Relaxed crystal structures

MoAl31Bi16Sb16 (C2), relaxed in r2SCAN+rVV10:
{"group": "C2", "cell": {"a": 27.905, "b": 12.455, "c": 12.533, "beta": 116.24}, "sites": [["Mo", "2a", 0, 0, 0], ["Al", "2a", 0, 0.5171, 0], ["Al", "2b", 0, 0.0167, 0.5], ["Al", "2b", 0, 0.5148, 0.5], ["Al", "4c", 0.0006, 0.2744, 0.2503], ["Al", "4c", 0.0011, 0.7765, 0.2519], ["Al", "4c", 0.1244, 0.02, 0.8712], ["Al", "4c", 0.1242, 0.2689, 0.1299], ["Al", "4c", 0.1239, 0.5227, 0.8702], ["Al", "4c", 0.1253, 0.2714, 0.6317], ["Al", "4c", 0.1252, 0.5205, 0.3706], ["Al", "4c", 0.125, 0.7704, 0.6303], ["Al", "4c", 0.1252, 0.7726, 0.1323], ["Al", "4c", 0.1289, 0.0229, 0.383], ["Al", "4c", 0.2485, 0.5247, 0.2449], ["Al", "4c", 0.2498, 0.2665, 0], ["Al", "4c", 0.2498, 0.5257, 0.75], ["Al", "4c", 0.2499, 0.7666, 0.4999], ["Bi", "4c", 0.0603, 0.1434, 0.9384], ["Bi", "4c", 0.0619, 0.6497, 0.9383], ["Bi", "4c", 0.063, 0.1475, 0.4398], ["Bi", "4c", 0.0627, 0.6454, 0.4384], ["Bi", "4c", 0.1856, 0.3952, 0.0593], ["Bi", "4c", 0.1875, 0.3962, 0.563], ["Bi", "4c", 0.1877, 0.8962, 0.063], ["Bi", "4c", 0.1898, 0.8953, 0.5699], ["Sb", "4c", 0.0623, 0.3964, 0.6886], ["Sb", "4c", 0.0624, 0.3966, 0.1873], ["Sb", "4c", 0.0622, 0.8963, 0.6871], ["Sb", "4c", 0.0674, 0.8999, 0.2031], ["Sb", "4c", 0.1874, 0.1456, 0.814], ["Sb", "4c", 0.1874, 0.6462, 0.8132], ["Sb", "4c", 0.1879, 0.1464, 0.3135], ["Sb", "4c", 0.1878, 0.6458, 0.3125]]}

RhAl31Bi16Sb16 (C2), relaxed in r2SCAN+rVV10:
{"group": "C2", "cell": {"a": 27.821, "b": 12.392, "c": 12.528, "beta": 116.05}, "sites": [["Rh", "2a", 0, 0, 0], ["Al", "2a", 0, 0.5251, 0], ["Al", "2b", 0, 0.0246, 0.5], ["Al", "2b", 0, 0.5215, 0.5], ["Al", "4c", 0.0011, 0.278, 0.248], ["Al", "4c", 0.0018, 0.7877, 0.25], ["Al", "4c", 0.1232, 0.0247, 0.8725], ["Al", "4c", 0.1226, 0.2723, 0.1303], ["Al", "4c", 0.1231, 0.5304, 0.8708], ["Al", "4c", 0.1234, 0.7848, 0.1318], ["Al", "4c", 0.1254, 0.2789, 0.6335], ["Al", "4c", 0.1253, 0.5282, 0.3708], ["Al", "4c", 0.1251, 0.7772, 0.6306], ["Al", "4c", 0.1296, 0.03, 0.3856], ["Al", "4c", 0.2475, 0.5318, 0.2425], ["Al", "4c", 0.2495, 0.2731, 0.0002], ["Al", "4c", 0.2498, 0.5333, 0.75], ["Al", "4c", 0.2497, 0.7741, 0.4988], ["Bi", "4c", 0.0564, 0.1418, 0.9426], ["Bi", "4c", 0.0615, 0.6596, 0.9386], ["Bi", "4c", 0.0635, 0.1557, 0.4412], ["Bi", "4c", 0.0626, 0.6542, 0.4372], ["Bi", "4c", 0.184, 0.4, 0.058], ["Bi", "4c", 0.1874, 0.404, 0.5634], ["Bi", "4c", 0.1881, 0.9031, 0.0637], ["Bi", "4c", 0.1905, 0.9027, 0.5718], ["Sb", "4c", 0.0618, 0.4025, 0.6905], ["Sb", "4c", 0.0624, 0.4047, 0.1874], ["Sb", "4c", 0.062, 0.9035, 0.6864], ["Sb", "4c", 0.0656, 0.9192, 0.1986], ["Sb", "4c", 0.1868, 0.1516, 0.8155], ["Sb", "4c", 0.1871, 0.6532, 0.8135], ["Sb", "4c", 0.1869, 0.6554, 0.3105], ["Sb", "4c", 0.1882, 0.1539, 0.3151]]}

MoAl31Bi16Sb16 (P1), relaxed in HSEsol:
{"group": "P1", "cell": {"a": 12.452, "b": 12.531, "c": 15.111, "alpha": 114.1, "beta": 114.37, "gamma": 90.1}, "sites": [["Mo", "1a", 0.4195, 0.4423, 0.1277], ["Al", "1a", 0.3119, 0.0675, 0.3756], ["Al", "1a", 0.1923, 0.1867, 0.1236], ["Al", "1a", 0.0629, 0.3086, 0.3733], ["Al", "1a", 0.433, 0.4371, 0.6247], ["Al", "1a", 0.3108, 0.0558, 0.8684], ["Al", "1a", 0.1916, 0.1877, 0.625], ["Al", "1a", 0.0657, 0.3058, 0.8756], ["Al", "1a", 0.433, 0.9375, 0.1248], ["Al", "1a", 0.3137, 0.5695, 0.3759], ["Al", "1a", 0.1908, 0.69, 0.1257], ["Al", "1a", 0.0617, 0.8082, 0.3756], ["Al", "1a", 0.4331, 0.9376, 0.625], ["Al", "1a", 0.3121, 0.5665, 0.8761], ["Al", "1a", 0.1888, 0.6831, 0.6224], ["Al", "1a", 0.0615, 0.8075, 0.8746], ["Al", "1a", 0.9334, 0.4374, 0.1248], ["Al", "1a", 0.8129, 0.0689, 0.3759], ["Al", "1a", 0.6912, 0.1842, 0.1227], ["Al", "1a", 0.5602, 0.3084, 0.3728], ["Al", "1a", 0.9326, 0.4378, 0.6242], ["Al", "1a", 0.8119, 0.0667, 0.874], ["Al", "1a", 0.6932, 0.1934, 0.6286], ["Al", "1a", 0.5612, 0.3082, 0.8769], ["Al", "1a", 0.9319, 0.938, 0.1248], ["Al", "1a", 0.8064, 0.565, 0.371], ["Al", "1a", 0.6916, 0.6887, 0.1262], ["Al", "1a", 0.5669, 0.8199, 0.3819], ["Al", "1a", 0.9321, 0.9368, 0.6239], ["Al", "1a", 0.8146, 0.5665, 0.8766], ["Al", "1a", 0.6917, 0.6876, 0.6251], ["Al", "1a", 0.5621, 0.8053, 0.8735], ["Bi", "1a", -0.0003, -0.0001, -0.0003], ["Bi", "1a", 0.1276, 0.3761, 0.2494], ["Bi", "1a", 0.0001, 0.0005, 0.5003], ["Bi", "1a", 0.1249, 0.3749, 0.7498], ["Bi", "1a", 0.0033, 0.4986, 0.0008], ["Bi", "1a", 0.1241, 0.8762, 0.251], ["Bi", "1a", -0.0041, 0.4974, 0.4958], ["Bi", "1a", 0.1213, 0.869, 0.7458], ["Bi", "1a", 0.5008, -0.0035, -0.0014], ["Bi", "1a", 0.6181, 0.3704, 0.2411], ["Bi", "1a", 0.5025, 0.0075, 0.5054], ["Bi", "1a", 0.6253, 0.3783, 0.7536], ["Bi", "1a", 0.5002, 0.5, 0.0045], ["Bi", "1a", 0.6266, 0.8774, 0.2511], ["Bi", "1a", 0.5006, 0.5004, 0.5001], ["Bi", "1a", 0.6252, 0.8747, 0.75], ["Sb", "1a", 0.2531, 0.2379, -0.0063], ["Sb", "1a", 0.3747, 0.1243, 0.2501], ["Sb", "1a", 0.2497, 0.2507, 0.5002], ["Sb", "1a", 0.375, 0.1243, 0.7499], ["Sb", "1a", 0.2502, 0.7507, 0.0005], ["Sb", "1a", 0.3797, 0.6421, 0.2596], ["Sb", "1a", 0.2502, 0.7502, 0.5012], ["Sb", "1a", 0.3741, 0.6232, 0.7496], ["Sb", "1a", 0.7509, 0.2498, 0.0002], ["Sb", "1a", 0.8762, 0.1257, 0.2506], ["Sb", "1a", 0.749, 0.252, 0.4998], ["Sb", "1a", 0.8757, 0.1252, 0.7498], ["Sb", "1a", 0.7509, 0.7492, 0.0004], ["Sb", "1a", 0.875, 0.6247, 0.25], ["Sb", "1a", 0.7493, 0.7498, 0.4997], ["Sb", "1a", 0.875, 0.6245, 0.7505]]}

NbAl31Bi16Sb16 (C2), relaxed in r2SCAN+rVV10:
{"group": "C2", "cell": {"a": 27.96, "b": 12.512, "c": 12.513, "beta": 116.56}, "sites": [["Nb", "2a", 0, 0, 0], ["Al", "2a", 0, 0.5014, 0], ["Al", "2b", 0, 0.0014, 0.5], ["Al", "2b", 0, 0.5011, 0.5], ["Al", "4c", 0, 0.2619, 0.2515], ["Al", "4c", 0, 0.7592, 0.2513], ["Al", "4c", 0.125, 0.2557, 0.6294], ["Al", "4c", 0.125, 0.5055, 0.3705], ["Al", "4c", 0.1248, 0.5061, 0.8703], ["Al", "4c", 0.1248, 0.7556, 0.6296], ["Al", "4c", 0.126, 0.0058, 0.3732], ["Al", "4c", 0.1256, 0.0058, 0.8698], ["Al", "4c", 0.1255, 0.2571, 0.1301], ["Al", "4c", 0.126, 0.7541, 0.1308], ["Al", "4c", 0.25, 0.01, 0.7503], ["Al", "4c", 0.2499, 0.2511, 0.4997], ["Al", "4c", 0.2499, 0.5104, 0.75], ["Al", "4c", 0.2499, 0.7513, 0.9999], ["Bi", "4c", 0.0625, 0.1309, 0.4375], ["Bi", "4c", 0.0626, 0.63, 0.4382], ["Bi", "4c", 0.0625, 0.6309, 0.9377], ["Bi", "4c", 0.0637, 0.1338, 0.9357], ["Bi", "4c", 0.1877, 0.3815, 0.0621], ["Bi", "4c", 0.1876, 0.3807, 0.5626], ["Bi", "4c", 0.1879, 0.8801, 0.5642], ["Bi", "4c", 0.1876, 0.8809, 0.0625], ["Sb", "4c", 0.0624, 0.3809, 0.1874], ["Sb", "4c", 0.0625, 0.8809, 0.6874], ["Sb", "4c", 0.0627, 0.3815, 0.6868], ["Sb", "4c", 0.0647, 0.8772, 0.1935], ["Sb", "4c", 0.1875, 0.1308, 0.3123], ["Sb", "4c", 0.1875, 0.6308, 0.8125], ["Sb", "4c", 0.1878, 0.1311, 0.8122], ["Sb", "4c", 0.1881, 0.6296, 0.3136]]}

ZrAl31Bi16Sb16 (C2), relaxed in r2SCAN+rVV10:
{"group": "C2", "cell": {"a": 27.971, "b": 12.553, "c": 12.498, "beta": 116.47}, "sites": [["Zr", "2a", 0, 0, 0], ["Al", "2a", 0, 0.5031, 0], ["Al", "2b", 0, 0.0029, 0.5], ["Al", "2b", 0, 0.5024, 0.5], ["Al", "4c", 0.0001, 0.2646, 0.7482], ["Al", "4c", 0.0002, 0.7595, 0.2521], ["Al", "4c", 0.1254, 0.0077, 0.8704], ["Al", "4c", 0.1247, 0.2572, 0.629], ["Al", "4c", 0.1252, 0.5068, 0.3711], ["Al", "4c", 0.125, 0.5078, 0.8701], ["Al", "4c", 0.1245, 0.7572, 0.6297], ["Al", "4c", 0.1263, 0.0075, 0.3738], ["Al", "4c", 0.1265, 0.261, 0.1308], ["Al", "4c", 0.1272, 0.7532, 0.1324], ["Al", "4c", 0.249, 0.0114, 0.7497], ["Al", "4c", 0.2499, 0.2524, 0.4997], ["Al", "4c", 0.2499, 0.512, 0.75], ["Al", "4c", 0.2499, 0.7531, 1], ["Bi", "4c", 0.0623, 0.1323, 0.4368], ["Bi", "4c", 0.0626, 0.6308, 0.4389], ["Bi", "4c", 0.0627, 0.6323, 0.9378], ["Bi", "4c", 0.0649, 0.1397, 0.9363], ["Bi", "4c", 0.1876, 0.3819, 0.5629], ["Bi", "4c", 0.1884, 0.3846, 0.0625], ["Bi", "4c", 0.1877, 0.8811, 0.5641], ["Bi", "4c", 0.1875, 0.8824, 0.0628], ["Sb", "4c", 0.0622, 0.8828, 0.6879], ["Sb", "4c", 0.0625, 0.383, 0.1877], ["Sb", "4c", 0.0627, 0.3836, 0.6865], ["Sb", "4c", 0.0668, 0.8742, 0.1982], ["Sb", "4c", 0.1875, 0.1326, 0.312], ["Sb", "4c", 0.1874, 0.1331, 0.8122], ["Sb", "4c", 0.1875, 0.6328, 0.8125], ["Sb", "4c", 0.189, 0.6292, 0.3147]]}

PdAl31Bi16Sb16 (C2), relaxed in r2SCAN+rVV10:
{"group": "C2", "cell": {"a": 27.919, "b": 12.387, "c": 12.541, "beta": 116.28}, "sites": [["Pd", "2a", 0, 0, 0], ["Al", "2a", 0, 0.5221, 0], ["Al", "2b", 0, 0.0219, 0.5], ["Al", "2b", 0, 0.5196, 0.5], ["Al", "4c", 0.0002, 0.2759, 0.2477], ["Al", "4c", 0.0013, 0.7853, 0.2497], ["Al", "4c", 0.123, 0.2701, 0.1288], ["Al", "4c", 0.1233, 0.528, 0.8707], ["Al", "4c", 0.1237, 0.7818, 0.1313], ["Al", "4c", 0.1248, 0.0247, 0.8704], ["Al", "4c", 0.1255, 0.2766, 0.6322], ["Al", "4c", 0.1247, 0.5252, 0.3699], ["Al", "4c", 0.1249, 0.7748, 0.63], ["Al", "4c", 0.1288, 0.0275, 0.3829], ["Al", "4c", 0.2473, 0.5295, 0.2444], ["Al", "4c", 0.2497, 0.2712, 0.0001], ["Al", "4c", 0.2498, 0.5307, 0.7501], ["Al", "4c", 0.2497, 0.7715, 0.499], ["Bi", "4c", 0.0593, 0.1401, 0.9398], ["Bi", "4c", 0.0623, 0.6514, 0.4367], ["Bi", "4c", 0.0616, 0.6562, 0.9386], ["Bi", "4c", 0.0632, 0.1527, 0.4402], ["Bi", "4c", 0.1846, 0.3982, 0.0585], ["Bi", "4c", 0.1875, 0.4015, 0.5627], ["Bi", "4c", 0.1878, 0.9014, 0.0627], ["Bi", "4c", 0.19, 0.9002, 0.5702], ["Sb", "4c", 0.0621, 0.4004, 0.1867], ["Sb", "4c", 0.0622, 0.4003, 0.6897], ["Sb", "4c", 0.0624, 0.9012, 0.6868], ["Sb", "4c", 0.0655, 0.9128, 0.198], ["Sb", "4c", 0.1872, 0.6508, 0.8133], ["Sb", "4c", 0.1865, 0.6524, 0.311], ["Sb", "4c", 0.1881, 0.1502, 0.8137], ["Sb", "4c", 0.1882, 0.1513, 0.3144]]}

IrAl31Bi16Sb16 (C2), relaxed in r2SCAN+rVV10:
{"group": "C2", "cell": {"a": 27.833, "b": 12.396, "c": 12.533, "beta": 116.08}, "sites": [["Ir", "2a", 0, 0, 0], ["Al", "2a", 0, 0.5216, 0], ["Al", "2b", 0, 0.0212, 0.5], ["Al", "2b", 0, 0.519, 0.5], ["Al", "4c", 0.0013, 0.2753, 0.249], ["Al", "4c", 0.0016, 0.7842, 0.2497], ["Al", "4c", 0.1229, 0.2694, 0.1309], ["Al", "4c", 0.1232, 0.527, 0.8707], ["Al", "4c", 0.1234, 0.7813, 0.1313], ["Al", "4c", 0.1236, 0.0212, 0.8721], ["Al", "4c", 0.1254, 0.2758, 0.6333], ["Al", "4c", 0.1253, 0.525, 0.3708], ["Al", "4c", 0.1251, 0.774, 0.6305], ["Al", "4c", 0.1294, 0.0266, 0.3852], ["Al", "4c", 0.2475, 0.5288, 0.2427], ["Al", "4c", 0.2495, 0.2699, 0.0004], ["Al", "4c", 0.2498, 0.5299, 0.75], ["Al", "4c", 0.2497, 0.7709, 0.4988], ["Bi", "4c", 0.0571, 0.1397, 0.9419], ["Bi", "4c", 0.0616, 0.6558, 0.9386], ["Bi", "4c", 0.0626, 0.6512, 0.437], ["Bi", "4c", 0.0635, 0.1522, 0.4413], ["Bi", "4c", 0.1841, 0.397, 0.0582], ["Bi", "4c", 0.1874, 0.4007, 0.5633], ["Bi", "4c", 0.1881, 0.8998, 0.0637], ["Bi", "4c", 0.1905, 0.8995, 0.5717], ["Sb", "4c", 0.0618, 0.3996, 0.6901], ["Sb", "4c", 0.0624, 0.4013, 0.1875], ["Sb", "4c", 0.062, 0.9001, 0.6864], ["Sb", "4c", 0.0651, 0.9161, 0.1973], ["Sb", "4c", 0.1869, 0.1486, 0.8154], ["Sb", "4c", 0.1871, 0.6499, 0.8134], ["Sb", "4c", 0.1868, 0.6524, 0.3105], ["Sb", "4c", 0.1882, 0.1504, 0.3152]]}

AuAl31Bi16Sb16 (C2), relaxed in r2SCAN+rVV10:
{"group": "C2", "cell": {"a": 27.9, "b": 12.488, "c": 12.497, "beta": 116.32}, "sites": [["Au", "2a", 0, 0, 0], ["Al", "2a", 0, 0.5162, 0], ["Al", "2b", 0, 0.0162, 0.5], ["Al", "2b", 0, 0.5147, 0.5], ["Al", "4c", 0.0001, 0.2744, 0.751], ["Al", "4c", 0.0009, 0.776, 0.2504], ["Al", "4c", 0.1239, 0.0216, 0.8716], ["Al", "4c", 0.1245, 0.2697, 0.1293], ["Al", "4c", 0.1242, 0.5216, 0.8705], ["Al", "4c", 0.125, 0.2701, 0.6299], ["Al", "4c", 0.1252, 0.5204, 0.3711], ["Al", "4c", 0.1253, 0.7705, 0.1323], ["Al", "4c", 0.1247, 0.7703, 0.6304], ["Al", "4c", 0.1263, 0.0199, 0.3745], ["Al", "4c", 0.25, 0.025, 0.2496], ["Al", "4c", 0.25, 0.2656, 0.4997], ["Al", "4c", 0.2498, 0.5239, 0.2481], ["Al", "4c", 0.2499, 0.7662, 0.0003], ["Bi", "4c", 0.0607, 0.1449, 0.9397], ["Bi", "4c", 0.0621, 0.6478, 0.9382], ["Bi", "4c", 0.0626, 0.146, 0.4375], ["Bi", "4c", 0.0625, 0.6452, 0.4383], ["Bi", "4c", 0.1868, 0.3954, 0.0607], ["Bi", "4c", 0.1871, 0.896, 0.0625], ["Bi", "4c", 0.1876, 0.3955, 0.5629], ["Bi", "4c", 0.1882, 0.8946, 0.5657], ["Sb", "4c", 0.0622, 0.8963, 0.6881], ["Sb", "4c", 0.0626, 0.3963, 0.1879], ["Sb", "4c", 0.0626, 0.3957, 0.6879], ["Sb", "4c", 0.065, 0.8961, 0.1942], ["Sb", "4c", 0.1875, 0.1456, 0.3125], ["Sb", "4c", 0.1873, 0.1456, 0.8133], ["Sb", "4c", 0.1874, 0.6457, 0.8131], ["Sb", "4c", 0.1883, 0.6444, 0.3133]]}
